Relaxed point defects in MnSiO3 (P21/c)

Each is one defect in a periodic cell, named by the atoms that it adds and removes. Nearby atoms may have rearranged, and its site needn't be the most stable one. Unless it was free, the lattice is the bulk crystal's, which may come from another functional.

One Si vacancy (Mn24O72Si23, net moment 2 μB), relaxed in r2SCAN+U:
119
Lattice="-1.2017 9.2343 5.1809 -12.0191 9.2343 10.3338 6.0107 9.2343 15.5708" pbc="T T T"
O 0.647 1.836 2.758
O -2.15 4.791 3.858
Mn -3.442 4.631 5.407
Si -1.968 7.722 6.181
O -2.784 9.076 6.449
Si -5.908 6.167 6.542
O -0.401 7.819 6.599
O -2.676 6.563 7.147
Mn 0.556 5.675 7.325
O -5.63 7.096 7.892
Mn -4.248 9.163 7.856
Mn 0.427 9.283 7.858
O -8.052 7.816 8.83
O 1.469 7.848 8.88
Si -6.479 7.762 9.154
O -0.789 8.887 9.214
O -3.562 10.691 9.179
O -5.795 9.225 9.284
O -5.771 12.367 9.423
Mn -1.584 10.7 9.638
O -3.231 7.184 9.767
O -8.17 11.448 10.138
Mn 0.026 7.603 10.247
O 3.311 6.929 10.511
Mn -4.874 10.548 10.457
O -3.952 8.967 11.592
O 0.838 9.346 11.557
Si -7.986 10.755 11.607
Si 1.679 10.765 11.581
O -3.948 12.009 11.623
O -1.553 10.771 11.692
O -1.803 13.507 11.676
O -6.359 10.527 11.793
O -6.299 14.01 11.799
Si -11.754 12.126 11.899
Si -2.372 12.126 12.157
O -8.545 11.79 12.718
Mn -0.635 9.393 12.775
O 0.926 11.537 12.819
Mn -5.501 12.445 13.04
Mn 4.206 9.108 13.096
Mn -10.155 15.027 13.21
O -2.333 12.032 13.823
Si -3.722 15.326 13.911
O 0.415 13.823 14.027
O -4.449 10.505 14.161
Si -8.43 12.423 14.233
Si 1.156 12.407 14.186
O -8.808 13.948 14.226
O -4.56 13.982 14.151
O -2.127 15.257 14.241
O -11.803 15.478 14.348
O 2.598 9.236 14.4
Si -2.907 10.676 14.58
O -6.842 12.256 14.603
O 2.724 12.418 14.589
Mn -1.264 13.572 15.227
O 0.266 11.666 15.384
Mn -10.861 17.07 15.448
Mn 3.625 10.633 15.639
Mn -6.061 13.982 15.597
O -7.399 16.139 15.706
Mn 3.741 13.903 15.839
O -0.305 15.401 16.501
Si -4.301 16.871 16.524
O -9.875 15.528 16.578
O -5.049 12.406 16.686
O -2.612 13.615 16.751
O -2.68 16.932 16.829
O 4.654 12.258 16.921
Si -8.32 15.391 16.882
Si 1.299 15.387 16.889
O -10.137 18.678 16.92
Si -3.474 12.29 17.03
O -7.583 13.971 17.034
O 2.005 13.957 17.021
O -4.949 15.755 17.577
Mn -1.817 15.074 18.052
Mn -6.607 18.203 18.244
Mn 2.98 12.453 18.302
O -8.061 16.294 18.267
O 1.451 16.268 18.266
O -0.95 17.19 19.045
Si -4.888 15.342 19.185
Si 4.691 15.387 19.189
O -0.881 13.759 19.384
O -3.149 18.664 19.356
Si -8.925 17.021 19.471
Si 0.64 17.07 19.463
O -8.243 18.457 19.547
O -3.308 15.284 19.573
O -5.633 16.497 20.124
O 3.899 16.521 20.157
O -10.515 20.721 20.462
Mn -2.355 17.025 20.716
O 0.764 16.217 20.841
Mn -7.218 19.801 20.824
O -4.001 20.261 21.358
Si -5.532 16.907 21.743
O -1.418 18.589 21.848
O -1.498 15.319 21.869
Si -0.714 20.026 21.948
O -6.39 18.237 21.988
O -3.96 17.016 22.07
O -8.772 19.895 22.28
O 0.869 19.997 22.294
O -1.517 20.814 23.148
Mn -3.012 18.528 23.19
Mn -7.807 21.738 23.373
O -4.521 21.108 23.768
O -6.862 19.959 24.442
O -4.496 18.614 24.578
Si -1.333 21.569 24.59
O -6.897 23.222 24.647
Si -5.262 20.007 24.733
Mn -3.641 22.936 25.991
O -5.031 20.649 26.191
O -5.027 22.802 27.522
O -7.464 24.978 27.879
